Relaxed crystal structures

Ag6AuIn (P-6m2), relaxed in r2SCAN:
{"group": "P-6m2", "cell": {"a": 5.867, "c": 4.779}, "sites": [["Ag", "3j", 0.5016, 0.4984, 0], ["Ag", "3k", 0.8326, 0.1674, 0.5], ["Au", "1a", 0, 0, 0], ["In", "1d", "1/3", "2/3", 0.5]]}

K3AuSn4 (Pmmn), relaxed in r2SCAN:
{"group": "Pmmn", "origin": 2, "cell": {"a": 7.052, "b": 12.755, "c": 6.607}, "sites": [["K", "2a", 0.25, 0.25, 0.0617], ["K", "4e", 0.25, 0.0043, 0.6701], ["Au", "2b", 0.25, 0.75, 0.8145], ["Sn", "4e", 0.25, 0.6282, 0.1669], ["Sn", "4f", 0.5273, 0.25, 0.5385]]}

Nd3Au3Bi4 (I-43d), relaxed in r2SCAN:
{"group": "I-43d", "cell": {"a": 10.269}, "sites": [["Nd", "12a", 0.375, 0, 0.25], ["Au", "12b", 0.875, 0, 0.25], ["Bi", "16c", 0.088, 0.088, 0.088]]}
